Relaxed surfaces of HfTaN (P3m1)

Miller indices refer to the conventional cell with roughly a = 3.2 Å, c = 5.1 Å. A slab's termination, or an adsorbate's site, needn't be the most stable one. Unless it was free, the lattice is the bulk crystal's, which may come from another functional.

A (01-11) slab (7 Hf, 7 N and 7 Ta atoms), relaxed in r2SCAN with the first 9 atoms held:
21
Lattice="3.1387 0 0 -1.5694 5.7036 0 0 0 29.7125" pbc="T T F"
Ta 1.569 1.078 12.279
N 0 2.61 12.479
Hf 1.569 4.19 12.654
Ta 0 2.374 14.669
N 1.569 3.906 14.869
Hf 0 5.485 15.044
Ta 1.569 3.669 17.059
N 0 5.201 17.259
Hf 0 1.077 17.433
N 1.571 5.674 7.595
Ta 0.002 4.251 7.694
Hf 1.57 1.518 7.852
Ta 1.57 5.504 9.931
N 1.57 1.318 10.069
Hf 0 2.893 10.256
Ta 0 4.939 19.432
N 0 0.789 19.639
Hf 1.569 2.387 19.816
Ta -0.001 0.655 21.739
N 1.569 2.102 22.14
Hf 0 3.668 22.177

A (11-23) slab (10 Hf, 10 N and 10 Ta atoms), relaxed in r2SCAN with the first 12 atoms held:
30
Lattice="5.4364 0 0 2.7182 6.8781 0 0 0 25.8347" pbc="T T F"
Hf 7.249 4.623 10.932
N 2.718 2.597 11.183
Ta 3.624 0.611 11.47
Hf 4.53 3.549 12.076
N 5.436 1.523 12.327
Ta 3.624 6.415 12.614
Hf 1.812 2.475 13.22
N 2.718 0.449 13.471
Ta 6.342 5.341 13.758
Hf 4.53 1.401 14.364
N 2.718 6.253 14.615
Ta 3.624 4.266 14.902
Hf 1.925 0.952 7.594
N 5.599 5.924 7.774
Ta 6.363 3.942 8.216
Hf 7.307 6.811 8.67
N 2.665 4.732 8.856
Ta 3.566 2.757 9.21
Hf 4.51 5.654 9.694
N 5.441 3.643 10.064
Ta 0.905 1.675 10.32
Hf 1.823 0.314 15.5
N 5.413 5.183 15.79
Ta 6.361 3.226 16.099
Hf 7.274 6.141 16.652
N 2.736 4.114 16.905
Ta 3.524 2.13 17.089
Hf 4.479 4.933 17.729
Ta 0.849 1.216 18.023
N 5.225 2.929 18

A (01-14) slab (20 Hf, 20 N and 20 Ta atoms), relaxed in r2SCAN with the first 22 atoms held:
60
Lattice="6.2774 0 0 0 11.9733 0 0 0 26.3834" pbc="T T F"
Hf 1.569 11.252 11.247
Hf 4.708 11.252 11.247
Ta 0 6.067 11.672
Ta 3.139 6.067 11.672
N 0 9.883 12.053
N 3.139 9.883 12.053
Hf 0 1.747 12.386
Hf 3.139 1.747 12.386
Ta 1.569 8.536 12.81
Ta 4.708 8.536 12.81
N 1.569 0.378 13.192
N 4.708 0.378 13.192
Hf 1.569 4.216 13.524
Hf 4.708 4.216 13.524
Ta 0 11.004 13.949
Ta 3.139 11.004 13.949
N 0 2.846 14.33
N 3.139 2.846 14.33
Hf 0 6.684 14.662
Hf 3.139 6.684 14.662
Ta 1.569 1.499 15.087
Ta 4.708 1.499 15.087
N 0 11.671 7.779
Hf 0 3.804 7.973
Hf 3.139 3.796 7.978
Ta 1.592 10.714 8.407
Ta 4.685 10.714 8.407
N 1.578 2.439 8.616
N 4.7 2.439 8.616
Hf 1.565 6.335 8.998
Hf 4.712 6.335 8.998
Ta 0 1.125 9.301
Ta 3.139 1.136 9.391
N 0 4.965 9.807
N 3.139 4.953 9.799
Hf 0 8.826 10.073
Hf 3.139 8.792 10.111
Ta 1.559 3.611 10.547
Ta 4.718 3.611 10.547
N 1.563 7.406 10.937
N 4.714 7.406 10.937
N 1.558 5.311 15.413
N 4.719 5.311 15.413
Hf 1.556 9.167 15.774
Hf 4.721 9.167 15.774
Ta 0 3.967 16.21
Ta 3.139 3.999 16.194
N 0 7.736 16.529
N 3.139 7.764 16.516
Hf 3.139 11.565 17.035
Hf 0 11.629 17.226
Ta 1.578 6.35 17.308
Ta 4.7 6.35 17.308
N 1.577 10.169 17.818
N 4.701 10.169 17.818
Hf 1.547 2.266 18.021
Hf 4.731 2.266 18.021
Ta 3.139 8.743 18.29
Ta 0 8.754 18.293
N 0 1.173 18.661

A (12-34) slab (13 Hf, 13 N and 13 Ta atoms), relaxed in r2SCAN with the first 15 atoms held:
39
Lattice="7.3958 0 0 -3.3996 7.2795 0 0 0 25.0335" pbc="T T F"
Ta 3.829 6.695 10.678
N -1.387 6.851 10.945
Hf 0.831 6.987 11.177
Ta 1.831 1.702 11.473
N 4.011 1.858 11.739
Hf 6.228 1.994 11.971
Ta 3.829 3.988 12.268
N -1.387 4.144 12.534
Hf 0.831 4.281 12.766
Ta -1.569 6.275 13.062
N 0.611 6.431 13.328
Hf 2.829 6.567 13.56
Ta 3.829 1.282 13.857
N 6.009 1.438 14.123
Hf 0.831 1.574 14.355
Ta 0.02 4.874 7.817
N 1.998 5.243 7.801
Hf 4.145 5.297 8.055
N 0.01 0.1 8.474
Ta 1.916 7.184 8.505
Hf 2.196 0.16 8.812
Ta -0.117 2.178 9.125
N 2.009 2.268 9.344
Hf 4.19 2.424 9.597
Ta 1.86 4.357 9.855
N 4.031 4.601 10.124
Hf -1.175 4.7 10.379
Ta -1.579 3.591 14.666
N 0.592 3.722 14.904
Hf 2.797 3.907 15.239
Ta 0.51 5.884 15.382
N 2.61 6.053 15.769
Hf -2.603 6.125 15.98
Ta 5.865 0.866 16.141
N 0.622 0.939 16.608
Hf 2.839 1.043 16.679
Ta 0.496 2.947 16.862
N 2.663 3.049 17.278
Hf 4.773 3.307 17.442

A (10-11) slab (7 Hf, 7 N and 7 Ta atoms), relaxed in r2SCAN with the first 9 atoms held:
21
Lattice="3.1387 0 0 1.5694 5.7036 0 0 0 30.7567" pbc="T T F"
N 1.569 3.132 12.279
Ta 1.569 1.168 13.276
Hf 3.139 3.848 13.698
N 3.139 1.837 14.669
Ta 1.569 5.577 15.666
Hf 1.569 2.553 16.088
N 1.569 0.541 17.059
Ta 3.139 4.281 18.055
Hf 3.139 1.257 18.477
N 1.57 5.458 7.665
Hf 1.57 0.706 8.643
Ta 1.569 3.799 8.637
N 3.139 4.451 9.902
Ta 3.139 2.399 10.917
Hf 1.569 5.155 11.281
N 1.569 4.956 19.436
Ta 1.569 3.002 20.441
Hf 3.139 5.684 20.899
N 3.139 3.672 21.826
Ta 3.139 1.713 22.694
Hf 1.57 4.294 23.226

A (01-14) slab (10 Hf, 10 N and 10 Ta atoms), relaxed in r2SCAN with the first 12 atoms held:
30
Lattice="3.1387 0 0 0 11.9733 0 0 0 26.0021" pbc="T T F"
N 1.569 7.414 10.915
Hf 1.569 11.252 11.247
Ta 0 6.067 11.672
N 0 9.883 12.053
Hf 0 1.747 12.386
Ta 1.569 8.536 12.81
N 1.569 0.378 13.192
Hf 1.569 4.216 13.524
Ta 0 11.004 13.949
N 0 2.846 14.33
Hf 0 6.684 14.662
Ta 1.569 1.499 15.087
N 0 11.713 7.779
Hf 0 3.826 7.969
Ta 1.569 10.715 8.355
N 1.569 2.46 8.617
Hf 1.569 6.34 8.963
Ta 0 1.156 9.329
N 0 4.97 9.805
Hf 0 8.778 10.157
Ta 1.569 3.627 10.552
N 1.569 5.298 15.419
Hf 1.569 9.171 15.78
Ta 0 3.95 16.235
N 0 7.734 16.522
Hf 0 11.57 17.118
Ta 1.569 6.338 17.309
N 1.569 10.196 17.858
Hf 1.569 2.297 17.972
Ta 0 8.758 18.267

A (01-13) slab (10 Hf, 10 N and 10 Ta atoms), relaxed in r2SCAN with the first 12 atoms held:
30
Lattice="3.1387 0 0 -1.5694 9.5729 0 0 0 29.0429" pbc="T T F"
Hf 0 8.414 11.771
N 1.569 6.958 12.409
Ta 0 5.531 13
Hf 0 1.156 13.195
N 0 9.273 13.833
Ta 1.569 7.846 14.424
Hf 1.569 3.472 14.619
N 0 2.016 15.256
Ta 1.569 0.589 15.848
Hf 0 5.787 16.043
N 1.569 4.332 16.68
Ta 0 2.904 17.272
Hf 1.569 1.338 7.644
N 1.569 9.431 8.112
Hf 0 3.789 8.911
Ta 0 8.232 8.859
N 1.569 2.359 9.59
Ta 0 0.959 10.176
Hf 1.569 6.094 10.341
N 0 4.637 10.979
Ta 1.569 3.236 11.566
Hf 1.569 8.09 17.463
N 0 6.628 18.079
Ta 1.569 5.204 18.73
Hf 1.569 0.842 18.864
N 1.569 8.914 19.44
Ta 0 7.456 20.06
Hf 0 3.143 20.341
N 1.569 1.734 21.016
Ta 0 0.244 21.282

A (0001) slab (3 Hf, 3 N and 3 Ta atoms), relaxed in r2SCAN with the first 3 atoms held:
9
Lattice="3.1387 0 0 -1.5694 2.7182 0 0 0 27.5854" pbc="T T F"
Ta 1.569 0.906 12.514
N 0 0 13.766
Hf 0 1.812 15.071
Ta 1.569 0.906 7.522
N 0 0 8.754
Hf 0 1.812 10.038
Ta 1.569 0.906 17.549
N 0 0 18.761
Hf 0 1.812 20.058

A (02-25) slab (13 Hf, 13 N and 13 Ta atoms), relaxed in r2SCAN with the first 15 atoms held:
39
Lattice="3.1387 0 0 -1.5694 16.8904 0 0 0 25.6649" pbc="T T F"
Ta 1.569 10.267 10.902
N 0 4.388 11.24
Hf 0 15.431 11.535
Ta 1.569 2.915 11.709
N 1.569 13.926 12.047
Hf 0 8.079 12.342
Ta 0 12.454 12.516
N 1.569 6.575 12.854
Hf 0 0.727 13.149
Ta 0 5.103 13.323
N 0 16.114 13.661
Hf 1.569 10.266 13.956
Ta 1.569 14.641 14.13
N 0 8.762 14.468
Hf 1.569 2.915 14.763
Hf 1.569 1.374 7.634
N 1.569 16.752 7.966
Hf 0 10.97 8.413
Ta 0 15.504 8.623
N 1.569 9.419 8.751
Hf 0 3.712 9.117
Ta 0 8.151 9.387
N 1.569 2.228 9.661
Hf 1.569 13.212 9.895
Ta 0 0.777 10.119
N 0 11.725 10.453
Hf 1.569 5.902 10.714
Ta 1.569 7.26 14.986
N 0 1.39 15.217
Hf 0 12.457 15.559
Ta 0 16.78 15.777
N 1.569 10.906 16.001
Hf 0 5.068 16.426
Ta 0 9.404 16.496
N 1.569 3.592 16.996
Ta 0 2.088 17.127
Hf 1.569 14.608 17.218
N 0 13.163 17.789
Ta 1.569 11.657 17.913

A (01-16) slab (13 Hf, 13 N and 13 Ta atoms), relaxed in r2SCAN with the first 15 atoms held:
39
Lattice="3.1387 0 0 0 17.0626 0 0 0 26.4971" pbc="T T F"
Hf 0 14.247 11.494
N 0 10.399 11.677
Ta 0 6.567 11.808
Hf 1.569 16.845 12.293
N 1.569 12.997 12.476
Ta 1.569 9.165 12.607
Hf 0 2.381 13.092
N 0 15.596 13.274
Ta 0 11.764 13.405
Hf 1.569 4.979 13.89
N 1.569 1.131 14.073
Ta 1.569 14.362 14.204
Hf 0 7.577 14.689
N 0 3.729 14.872
Ta 0 16.96 15.003
Hf 1.569 1.124 7.666
Hf 0 3.789 8.293
N 0 16.88 8.495
Hf 1.569 6.415 9.132
N 1.569 2.599 9.293
Ta 1.569 15.905 9.513
Hf 0 9.045 9.941
N 0 5.19 10.083
Ta 0 1.399 10.217
Hf 1.569 11.679 10.706
N 1.569 7.791 10.897
Ta 1.569 3.973 10.974
Hf 1.569 10.165 15.496
N 1.569 6.317 15.65
Ta 1.569 2.48 15.79
Hf 0 12.78 16.256
N 0 8.889 16.437
Ta 0 5.078 16.557
Hf 1.569 15.381 17.109
N 1.569 11.478 17.188
Ta 1.569 7.662 17.36
Ta 0 10.223 18.132
N 0 14.182 18.11
Ta 1.569 12.806 18.746

A (01-15) slab (11 Hf, 11 N and 11 Ta atoms), relaxed in r2SCAN with the first 15 atoms held:
33
Lattice="3.1387 0 0 -1.5694 14.4865 0 0 0 26.1802" pbc="T T F"
Ta 1.569 3.825 11.153
N 1.569 7.658 11.234
Hf 1.569 11.51 11.263
Ta 0 6.375 12.094
N 0 10.208 12.175
Hf 0 14.06 12.204
Ta 1.569 8.925 13.035
Hf 0 2.124 13.145
N 1.569 12.759 13.115
Ta 0 11.475 13.976
N 1.569 0.822 14.056
Hf 1.569 4.674 14.086
Ta 1.569 14.025 14.917
N 0 3.372 14.997
Hf 0 7.224 15.027
Hf 1.569 1.174 7.665
N 1.569 14.309 8.417
Hf 0 3.796 8.458
N 1.569 2.555 9.382
Hf 1.569 6.384 9.421
Ta 0 13.275 9.376
Ta 0 1.303 10.225
N 0 5.093 10.308
Hf 0 8.984 10.335
Ta 1.569 2.07 15.845
N 1.569 5.894 15.903
Hf 1.569 9.789 15.938
Ta 0 4.616 16.758
N 0 8.437 16.791
Hf 0 12.34 16.933
Ta 1.569 7.138 17.667
N 1.569 11.086 17.866
Ta 0 9.677 18.426

A (02-25) slab (26 Hf, 26 N and 26 Ta atoms), relaxed in r2SCAN with the first 32 atoms held:
78
Lattice="6.2774 0 0 -1.5694 16.8904 0 0 0 25.4904" pbc="T T F"
N 0 4.388 10.728
N 3.139 4.388 10.728
Hf 0 15.431 11.022
Hf 3.139 15.431 11.022
Ta 1.569 2.915 11.197
Ta 4.708 2.915 11.197
N 1.569 13.926 11.535
N 4.708 13.926 11.535
Hf 0 8.079 11.829
Hf 3.139 8.079 11.829
Ta 0 12.454 12.004
Ta 3.139 12.454 12.004
N 1.569 6.575 12.342
N 4.708 6.575 12.342
Hf 0 0.727 12.636
Hf 3.139 0.727 12.636
Ta 0 5.103 12.811
Ta 3.139 5.103 12.811
N 0 16.114 13.149
N 3.139 16.114 13.149
Hf 1.569 10.266 13.443
Hf 4.708 10.266 13.443
Ta 1.569 14.641 13.618
Ta 4.708 14.641 13.618
N 0 8.762 13.956
N 3.139 8.762 13.956
Hf 1.569 2.915 14.25
Hf 4.708 2.915 14.25
Ta 1.569 7.29 14.425
Ta 4.708 7.29 14.425
N 0 1.41 14.763
N 3.139 1.41 14.763
N 4.708 16.572 7.71
Hf -0.004 10.999 7.933
Hf 3.142 11 7.929
Ta 0.023 15.509 8.131
Ta 3.118 15.505 8.126
N 1.567 9.464 8.261
N 4.712 9.464 8.269
Hf 0.001 3.67 8.704
Hf 3.139 3.661 8.711
Ta -0.001 8.19 8.906
Ta 3.141 8.204 8.915
N 1.576 2.192 9.076
N 4.702 2.192 9.075
Hf 4.707 13.298 9.348
Hf 1.57 13.256 9.372
Ta -0.001 0.758 9.498
Ta 3.138 0.741 9.576
N -0.008 11.748 9.953
N 3.147 11.751 9.952
Hf 1.568 5.899 10.18
Hf 4.709 5.898 10.181
Ta 1.571 10.307 10.437
Ta 4.707 10.314 10.436
Hf 0 12.499 15.024
Hf 3.139 12.505 15.037
Ta -0.002 16.752 15.271
Ta 3.14 16.75 15.27
N 1.558 10.979 15.483
N 4.719 10.978 15.483
Hf 3.139 5.023 15.964
Ta 0 9.469 16.017
Ta 3.138 9.507 16.008
Hf 0 5.037 16.158
N 1.575 3.478 16.474
N 4.703 3.478 16.475
Ta 0 2.003 16.67
Ta 3.139 2.011 16.663
Hf 1.569 14.611 16.734
Hf 4.708 14.609 16.722
N 0 13.144 17.285
N 3.137 13.148 17.316
Hf 1.545 7.444 17.447
Hf 4.732 7.443 17.446
Ta 1.563 11.65 17.408
Ta 4.713 11.651 17.408
N 0 6.243 17.865

A (01-12) slab (9 Hf, 9 N and 9 Ta atoms), relaxed in r2SCAN with the first 11 atoms held:
27
Lattice="3.1387 0 0 0 7.3958 0 0 0 30.3942" pbc="T T F"
Ta 1.569 2.497 11.837
Hf 0 0.165 13.029
N 1.569 6.009 13.374
Ta 0 4.495 13.68
Hf 1.569 2.163 14.872
N 0 0.611 15.217
Ta 1.569 6.493 15.523
Hf 0 4.161 16.715
N 1.569 2.61 17.06
Ta 0 1.095 17.365
Hf 1.569 6.159 18.557
Hf 1.569 1.464 7.606
N 0 7.296 7.79
Ta 1.569 5.98 8.311
Hf 0 3.548 9.292
N 1.569 2.015 9.713
Ta 0 0.533 10.037
Hf 1.569 5.551 11.19
N 0 4 11.513
N 0 4.596 18.911
Ta 1.569 3.094 19.208
Hf 0 0.781 20.375
N 1.569 6.599 20.677
Ta 0 5.04 21.079
Hf 1.569 2.713 22.265
Ta 1.569 7.09 22.646
N 0 1.195 22.689

A (11-24) slab (22 Hf, 22 N and 22 Ta atoms), relaxed in r2SCAN with the first 24 atoms held:
66
Lattice="5.4364 0 0 0 16.0684 0 0 0 25.8145" pbc="T T F"
Ta 0.906 4.266 11.419
N 0 6.273 11.418
Ta 0.906 12.3 11.419
N 0 14.307 11.418
Hf 4.53 0.279 11.458
Hf 4.53 8.314 11.458
Ta 3.624 3.039 12.399
N 2.718 5.047 12.397
Hf 1.812 7.087 12.438
Ta 3.624 11.074 12.399
N 2.718 13.081 12.397
Hf 1.812 15.122 12.438
Ta 0.906 1.813 13.378
N 0 3.82 13.377
Hf 4.53 5.861 13.417
Ta 0.906 9.847 13.378
N 0 11.855 13.377
Hf 4.53 13.896 13.417
Ta 3.624 0.587 14.358
N 2.718 2.594 14.356
Hf 1.812 4.635 14.397
Ta 3.624 8.621 14.358
N 2.718 10.628 14.356
Hf 1.812 12.669 14.397
N 0.165 3.193 7.589
Hf 4.653 5.133 7.657
Ta 0.89 1.195 7.762
N 2.666 1.865 8.487
N 2.906 10.041 8.517
Hf 1.873 3.966 8.567
Hf 1.986 11.95 8.568
Ta 3.553 15.952 8.629
Ta 3.672 8.007 8.674
Hf 4.488 2.691 9.439
N 5.408 8.706 9.416
N 5.401 0.694 9.526
Ta 0.846 6.699 9.489
Hf 4.615 10.782 9.539
Ta 0.868 14.737 9.492
Ta 3.624 5.488 10.431
Hf 1.808 9.507 10.371
Ta 3.604 13.486 10.402
N 2.721 7.467 10.457
N 2.683 15.533 10.471
Hf 1.775 1.523 10.556
N 0.033 1.367 15.338
Ta 0.961 15.457 15.272
Hf 4.544 3.449 15.418
Ta 0.925 7.428 15.395
N 5.418 9.399 15.361
Hf 4.541 11.419 15.363
Ta 3.509 6.199 16.219
N 2.747 0.143 16.306
N 2.727 8.184 16.326
Ta 3.665 14.23 16.342
Hf 1.831 2.199 16.358
Hf 1.842 10.224 16.355
Ta 0.811 5.141 17.057
N 5.226 6.857 17.213
Hf 4.473 8.884 17.245
Ta 0.798 13.006 17.171
N 0.039 14.995 17.236
Hf 4.604 0.905 17.284
Ta 3.58 11.948 17.977
N 2.53 13.658 18.156
Hf 1.847 15.639 18.18

A (11-24) slab (11 Hf, 11 N and 11 Ta atoms), relaxed in r2SCAN with the first 9 atoms held:
33
Lattice="5.4364 0 0 0 8.0342 0 0 0 24.8351" pbc="T T F"
Ta 0.906 4.266 11.419
N 0 6.273 11.418
Hf 4.53 0.279 11.458
Ta 3.624 3.039 12.399
N 2.718 5.047 12.397
Hf 1.812 7.087 12.438
Ta 0.906 1.813 13.378
N 0 3.82 13.377
Hf 4.53 5.861 13.417
N 0.145 3.215 7.576
Hf 4.658 5.156 7.625
Ta 0.879 1.184 7.74
N 2.645 1.897 8.437
Hf 1.863 3.952 8.556
Ta 3.56 7.968 8.611
Hf 4.485 2.697 9.412
Ta 0.885 6.682 9.421
N 5.421 0.676 9.526
Ta 3.626 5.479 10.426
Hf 1.781 1.515 10.537
N 2.713 7.473 10.469
Ta 3.679 0.613 14.302
N 2.738 2.592 14.347
Hf 1.812 4.625 14.385
N 0.019 1.367 15.342
Ta 0.969 7.423 15.366
Hf 4.557 3.453 15.456
Ta 3.531 6.212 16.211
N 2.768 0.154 16.298
Hf 1.87 2.164 16.278
Ta 0.862 5.128 17.053
Hf 4.556 0.835 17.203
N 5.276 6.872 17.172
